Relaxed structures: P21/c Pb2O3(10-1) on I4mm Pb2ZrTiO6(100) [perovskite (110)]

1 cell of Pb2O3(10-1) on 1 of Pb2ZrTiO6(100), with [010] along [010]; the film is strained by +0.4% and −2.4% in the plane and +1.0% along its normal. The learned potential PET-MAD placed the film on the substrate, for up to three pairs of terminations. DFT then relaxed up to 6 Å on each side of the interface, with the rest of the substrate held and the rest of the film rigid, and the same atoms of each slab alone.

The interface (84 O, 42 Pb, 7 Ti and 7 Zr atoms), relaxed in r2SCAN+rVV10:
140
Lattice="5.683 0 0 0 8.287 0 0 0 56" pbc="T T F"
O 4.354 2.398 7.147
O 1.814 6.647 7.186
Pb 3.121 4.222 7.87
Pb 2.779 0.2 8.146
O 5.481 4.531 8.278
Zr 0.247 6.495 8.321
O 0.293 0.46 8.377
Ti 5.592 2.329 8.413
O 1.728 2.713 9.262
O 4.044 6.805 9.524
O 4.578 2.457 9.905
O 1.276 6.538 9.96
O 2.655 0.429 10.981
Zr 2.811 2.402 11.014
Ti 2.923 6.496 11.01
O 3.03 4.661 11.086
Pb 0.16 0.108 11.158
Pb 5.585 4.305 11.21
O 1.379 2.637 12.545
O 4.304 2.637 12.545
O 1.462 6.78 12.462
O 4.221 6.78 12.462
Pb 2.841 0.069 13.924
O 0 0.53 13.924
Ti 0 2.364 13.924
Pb 2.841 4.212 13.924
O 0 4.537 13.924
Zr 0 6.49 13.924
O 1.379 2.637 15.303
O 4.304 2.637 15.303
O 1.462 6.78 15.387
O 4.221 6.78 15.387
Pb 0 0.069 16.766
O 2.841 0.393 16.766
Zr 2.841 2.346 16.766
Pb 0 4.212 16.766
O 2.841 4.674 16.766
Ti 2.841 6.507 16.766
O 1.462 6.78 18.145
O 4.221 6.78 18.145
O 1.379 2.637 18.228
O 4.304 2.637 18.228
Pb 2.841 0.069 19.607
O 0 0.53 19.607
Ti 0 2.364 19.607
Pb 2.841 4.212 19.607
O 0 4.537 19.607
Zr 0 6.49 19.607
O 4.098 6.771 20.934
O 1.379 2.637 20.986
O 4.304 2.637 20.986
O 1.356 6.734 21.177
Pb 0.063 4.364 22.289
O 2.781 4.645 22.348
Pb 5.524 0.101 22.4
O 2.953 0.406 22.503
Zr 2.848 2.396 22.47
Ti 2.839 6.463 22.484
O 4.473 6.535 23.529
O 1.248 2.642 23.831
O 1.652 6.593 24.026
O 4.092 2.692 24.108
O 5.388 0.484 24.952
Ti 5.673 2.389 25.084
Pb 2.884 0.308 25.279
Zr 5.646 6.574 25.279
O 5.458 4.525 25.554
Pb 3.014 4.651 25.622
O 3.796 6.705 26.177
O 0.612 2.183 26.831
O 0.97 7.181 27.062
O 3.586 0.632 27.534
O 3.236 4.92 28.066
Pb 5.61 0.582 28.17
Pb 5.505 4.518 28.458
Pb 2.771 6.982 28.466
Pb 2.665 2.517 28.759
O 4.939 2.353 29.287
O 1.68 0.397 29.407
O 4.668 7.378 29.563
O 1.764 6.04 30.301
O 4.745 4.706 30.76
O 2.058 3.018 31.053
Pb 5.623 6.581 31.398
Pb 5.55 2.555 31.573
Pb 2.805 4.836 31.819
Pb 2.823 0.471 31.862
O 0.65 0.042 32.34
O 3.72 6.676 32.562
O 0.983 5.34 32.957
O 3.825 3.873 33.546
O 0.875 2.538 33.942
O 3.499 0.883 34.196
Pb 0.004 0.415 34.652
Pb 5.665 4.377 34.67
Pb 2.771 2.651 35.071
Pb 2.747 6.613 35.097
O 4.935 6.142 35.553
O 1.875 4.486 35.802
O 4.616 3.145 36.193
O 1.773 1.687 36.786
O 4.721 0.349 37.184
O 2.095 6.983 37.436
Pb 5.614 2.189 37.91
Pb 5.59 6.51 37.891
Pb 2.825 0.463 38.312
Pb 2.847 4.421 38.334
O 0.659 3.956 38.791
O 3.72 2.301 39.041
O 0.983 0.965 39.436
O 3.825 7.785 40.025
O 0.875 6.45 40.421
O 3.499 4.796 40.675
Pb 5.665 0.002 41.149
Pb 0.004 4.328 41.131
Pb 2.747 2.239 41.576
Pb 2.771 6.563 41.551
O 4.935 1.767 42.032
O 1.875 0.111 42.282
O 4.616 7.057 42.672
O 1.773 5.599 43.265
O 4.721 4.261 43.663
O 2.109 2.558 43.857
Pb 5.587 2.126 44.365
Pb 5.605 6.078 44.432
Pb 2.818 4.323 44.735
Pb 2.785 0.035 44.82
O 0.614 7.812 45.403
O 3.645 6.172 45.539
O 1.024 4.784 45.873
O 4.01 3.331 46.302
O 1.11 1.986 46.783
O 3.542 0.253 47.192
Pb 0.079 0.056 47.734
Pb 0.119 3.848 47.676
Pb 2.989 2.22 47.825
Pb 2.94 6.096 47.852
O 5.038 5.692 48.256
O 2.052 3.946 48.628
O 4.85 2.26 48.812

The strained slab of P21/c Pb2O3(10-1) alone (42 O and 28 Pb atoms), relaxed in r2SCAN+rVV10:
70
Lattice="5.683 0 0 0 8.287 0 0 0 34.56" pbc="T T F"
O 3.563 0.4 6.6
O 0.665 7.024 6.768
O 3.386 5.278 7.153
Pb 5.478 4.865 7.539
Pb 5.426 0.448 7.59
Pb 2.656 2.584 7.646
Pb 2.602 7.106 7.729
O 4.848 2.405 8.213
O 1.627 0.678 8.625
O 4.42 7.611 9.1
O 1.706 6.158 9.522
O 4.769 4.779 9.856
O 2.101 3.142 9.991
Pb 5.625 2.631 10.573
Pb 5.598 6.624 10.668
Pb 2.83 0.536 11.033
Pb 2.81 4.868 10.952
O 0.639 0.095 11.542
O 3.69 6.681 11.729
O 0.954 5.345 12.124
O 3.795 3.879 12.713
O 0.846 2.544 13.109
O 3.47 0.889 13.363
Pb 5.658 0.421 13.819
Pb 5.635 4.383 13.837
Pb 2.741 2.656 14.239
Pb 2.718 6.619 14.264
O 4.906 6.148 14.72
O 1.846 4.492 14.969
O 4.587 3.151 15.36
O 1.744 1.692 15.953
O 4.692 0.354 16.351
O 2.066 6.989 16.603
Pb 5.585 2.194 17.078
Pb 5.561 6.516 17.058
Pb 2.796 0.469 17.48
Pb 2.818 4.427 17.501
O 0.63 3.961 17.959
O 3.69 2.307 18.209
O 0.954 0.971 18.604
O 3.795 7.791 19.192
O 0.846 6.456 19.588
O 3.47 4.801 19.842
Pb 5.635 0.008 20.317
Pb 5.658 4.333 20.299
Pb 2.718 2.245 20.743
Pb 2.741 6.569 20.718
O 4.906 1.773 21.199
O 1.846 0.117 21.449
O 4.587 7.063 21.839
O 1.744 5.605 22.432
O 4.692 4.267 22.831
O 2.079 2.564 23.024
Pb 5.557 2.131 23.532
Pb 5.576 6.084 23.599
Pb 2.788 4.328 23.902
Pb 2.756 0.04 23.987
O 0.584 7.818 24.57
O 3.616 6.178 24.706
O 0.994 4.79 25.04
O 3.98 3.337 25.47
O 1.08 1.992 25.951
O 3.512 0.259 26.359
Pb 0.09 3.854 26.843
Pb 0.05 0.062 26.901
Pb 2.959 2.226 26.992
Pb 2.91 6.102 27.019
O 5.009 5.698 27.423
O 2.022 3.952 27.795
O 4.821 2.266 27.979
